Relaxed point defects in Dy2InSi2 (Pbam)

Each is one defect in a periodic cell, named by the atoms that it adds and removes. Nearby atoms may have rearranged, and its site needn't be the most stable one. Unless it was free, the lattice is the bulk crystal's, which may come from another functional.

One Dy vacancy (Dy31In16Si32), relaxed in r2SCAN:
79
Lattice="-7.317 0 8.3657 -14.634 0 0 -14.634 -14.2136 16.7315" pbc="T T T"
In -10.619 -1.624 1.985
In -3.186 -1.673 2.119
Si -15.055 -1.103 2.1
Si -7.73 -1.107 2.084
Dy -5.553 -0.51 4.14
Dy -15.404 -3.101 4.208
Dy -8.087 -3.101 4.158
Dy -12.87 -0.51 4.226
In -10.503 -1.673 6.247
Si -16.935 -4.444 6.274
Si -9.593 -4.447 6.273
Si -13.266 -2.657 6.283
Si -5.98 -2.674 6.279
Si -15.047 -1.107 6.281
Si -7.738 -1.103 6.266
In -17.936 -1.624 6.38
Dy -16.535 -6.599 8.366
Dy -9.19 -6.601 8.366
Dy -19.08 -3.99 8.366
Dy -11.713 -3.985 8.366
Dy -15.426 -3.088 8.366
Dy -8.051 -3.081 8.366
Dy -12.858 -0.508 8.366
Si -13.266 -2.657 10.448
In -22.395 -8.799 10.461
In -15.08 -8.786 10.452
Si -17.894 -8.208 10.456
Si -10.565 -8.207 10.456
Si -18.699 -6.001 10.45
Si -11.368 -5.997 10.457
In -21.492 -5.412 10.478
In -14.181 -5.425 10.452
Si -16.935 -4.444 10.458
Si -9.593 -4.447 10.459
Si -20.614 -2.674 10.453
Dy -17.525 -10.207 12.538
Dy -12.739 -7.605 12.545
Dy -16.525 -6.607 12.542
Dy -19.061 -3.993 12.542
Dy -24.842 -10.207 12.559
Dy -20.056 -7.605 12.552
Dy -23.842 -6.607 12.555
Dy -11.744 -3.993 12.556
Si -15.986 -11.555 14.617
Si -23.304 -11.546 14.644
Si -26.971 -9.768 14.638
Si -19.653 -9.759 14.64
In -22.397 -8.786 14.646
In -15.078 -8.799 14.636
Si -25.211 -8.208 14.642
Si -17.882 -8.207 14.641
Si -26.016 -6.001 14.647
Si -18.685 -5.997 14.64
In -21.498 -5.425 14.646
In -14.175 -5.412 14.619
Dy -23.689 -13.7 16.731
Dy -16.367 -13.713 16.731
Dy -28.5 -11.123 16.731
Dy -21.164 -11.114 16.731
Dy -24.849 -10.222 16.731
Dy -17.512 -10.217 16.731
Dy -27.381 -7.608 16.731
Dy -20.047 -7.602 16.731
In -26.107 -12.598 18.714
Si -28.863 -13.136 18.778
Si -21.539 -13.116 18.817
In -18.72 -12.55 18.84
Si -30.62 -11.555 18.846
Si -23.304 -11.546 18.819
Si -26.971 -9.768 18.825
Si -19.653 -9.759 18.823
Dy -23.74 -13.715 20.859
Dy -28.484 -11.132 20.915
Dy -21.167 -11.132 20.913
Dy -31.057 -13.715 20.969
Si -28.856 -13.116 23.011
In -26.037 -12.55 22.989
Si -21.546 -13.136 23.05
In -33.424 -12.598 23.115

One In vacancy (Dy32In15Si32), relaxed in r2SCAN:
79
Lattice="-7.317 0 8.3657 -14.634 0 0 -14.634 -14.2136 16.7315" pbc="T T T"
In -10.533 -1.679 2.091
In -3.194 -1.719 2.091
Si -15.019 -1.069 2.091
Si -7.712 -1.12 2.091
Dy -15.403 -3.107 4.145
Dy -8.078 -3.122 4.202
Dy -12.865 -0.483 4.178
Dy -5.547 -0.508 4.184
Si -16.934 -4.445 6.266
Si -9.617 -4.445 6.282
Si -13.263 -2.646 6.266
Si -5.946 -2.646 6.283
In -17.838 -1.678 6.267
In -10.521 -1.678 6.281
Si -15.036 -1.104 6.258
Si -7.719 -1.104 6.29
In -6.866 -5.431 6.41
Dy -15.395 -3.122 8.346
Dy -16.518 -6.599 8.352
Dy -9.225 -6.615 8.374
Dy -19.061 -4 8.377
Dy -11.768 -4.023 8.352
Dy -8.086 -3.107 8.403
Dy -20.182 -0.483 8.37
Dy -12.864 -0.508 8.365
In -15.088 -8.777 10.457
In -22.379 -8.702 10.457
Si -17.868 -8.2 10.457
Si -10.598 -8.216 10.457
Si -18.743 -6.002 10.457
Si -11.406 -6.014 10.457
In -14.193 -5.436 10.457
Si -9.591 -4.5 10.457
Si -16.937 -4.446 10.457
Si -13.266 -2.668 10.457
Si -20.601 -2.645 10.457
Dy -20.042 -7.618 12.54
Dy -23.859 -6.615 12.54
Dy -19.061 -4 12.537
Dy -24.856 -10.206 12.552
Dy -17.516 -10.208 12.554
Dy -12.75 -7.608 12.571
Dy -16.518 -6.599 12.562
Dy -11.768 -4.023 12.562
In -21.5 -5.431 14.504
Si -23.313 -11.547 14.639
Si -15.996 -11.547 14.641
Si -26.966 -9.77 14.641
Si -19.649 -9.77 14.639
In -22.4 -8.774 14.62
Si -25.196 -8.212 14.643
Si -17.879 -8.212 14.637
Si -26.012 -6.013 14.643
Si -18.695 -6.013 14.637
In -15.083 -8.774 14.66
Dy -23.711 -13.72 16.728
Dy -16.391 -13.696 16.737
Dy -28.497 -11.097 16.723
Dy -21.186 -11.113 16.724
Dy -24.833 -10.208 16.726
Dy -17.539 -10.206 16.728
Dy -27.359 -7.618 16.74
Dy -20.067 -7.608 16.709
Si -28.863 -13.075 18.823
Si -21.541 -13.119 18.823
In -26.052 -12.523 18.823
In -18.737 -12.531 18.823
Si -23.307 -11.564 18.823
Si -30.606 -11.488 18.823
Si -26.943 -9.774 18.823
Si -19.678 -9.777 18.823
Dy -31.025 -13.696 20.909
Dy -23.711 -13.72 20.918
Dy -28.497 -11.097 20.923
Dy -21.186 -11.113 20.922
Si -28.864 -13.108 23.005
Si -21.547 -13.108 23.006
In -33.374 -12.536 23.008
In -26.057 -12.536 23.004

One Si vacancy (Dy32In16Si31), relaxed in r2SCAN:
79
Lattice="-7.317 0 8.3657 -14.634 0 0 -14.634 -14.2136 16.7315" pbc="T T T"
In -10.606 -1.734 2.091
In -3.171 -1.671 2.091
Si -14.905 -1.16 2.091
Si -7.797 -1.131 2.091
Dy -15.403 -3.113 4.168
Dy -8.072 -3.119 4.216
Dy -12.86 -0.468 4.186
Dy -5.576 -0.519 4.189
Si -13.266 -2.656 6.207
Si -16.939 -4.441 6.267
Si -9.622 -4.441 6.282
Si -5.949 -2.656 6.342
In -17.84 -1.669 6.273
In -10.523 -1.669 6.276
Si -15.052 -1.103 6.254
Si -7.735 -1.103 6.295
Dy -11.755 -3.991 8.343
Dy -15.389 -3.119 8.333
Dy -16.525 -6.61 8.353
Dy -9.223 -6.595 8.365
Dy -19.037 -4.013 8.388
Dy -8.086 -3.113 8.381
Dy -20.177 -0.468 8.362
Dy -12.893 -0.519 8.359
In -15.078 -8.795 10.457
In -22.39 -8.747 10.457
Si -17.857 -8.229 10.457
Si -10.575 -8.198 10.457
Si -18.679 -6.031 10.457
Si -11.395 -5.993 10.457
In -14.188 -5.436 10.457
In -21.412 -5.318 10.457
Si -16.91 -4.47 10.457
Si -9.623 -4.452 10.457
Si -13.299 -2.656 10.457
Dy -24.841 -10.201 12.548
Dy -20.039 -7.625 12.549
Dy -23.857 -6.595 12.55
Dy -19.037 -4.013 12.526
Dy -17.517 -10.214 12.562
Dy -12.741 -7.605 12.555
Dy -16.525 -6.61 12.561
Dy -11.755 -3.991 12.572
Si -23.312 -11.544 14.633
Si -15.995 -11.544 14.647
Si -26.972 -9.773 14.637
Si -19.655 -9.773 14.644
In -22.393 -8.784 14.635
In -15.076 -8.784 14.645
Si -25.2 -8.206 14.634
Si -17.883 -8.206 14.646
Si -18.702 -5.998 14.629
In -21.497 -5.453 14.618
Si -26.019 -5.998 14.651
In -14.18 -5.453 14.663
Dy -23.721 -13.707 16.719
Dy -16.402 -13.706 16.747
Dy -28.503 -11.114 16.738
Dy -21.18 -11.124 16.731
Dy -24.834 -10.214 16.718
Dy -17.524 -10.201 16.732
Dy -27.356 -7.625 16.731
Dy -20.058 -7.605 16.725
Si -28.893 -13.124 18.823
Si -21.573 -13.142 18.823
In -18.744 -12.551 18.823
In -26.061 -12.537 18.823
Si -30.641 -11.527 18.823
Si -23.311 -11.549 18.823
Si -26.968 -9.772 18.823
Si -19.657 -9.765 18.823
Dy -31.036 -13.706 20.899
Dy -23.721 -13.707 20.926
Dy -28.503 -11.114 20.908
Dy -21.18 -11.124 20.915
Si -28.866 -13.113 22.998
Si -21.549 -13.113 23.013
In -33.378 -12.536 22.991
In -26.061 -12.536 23.02
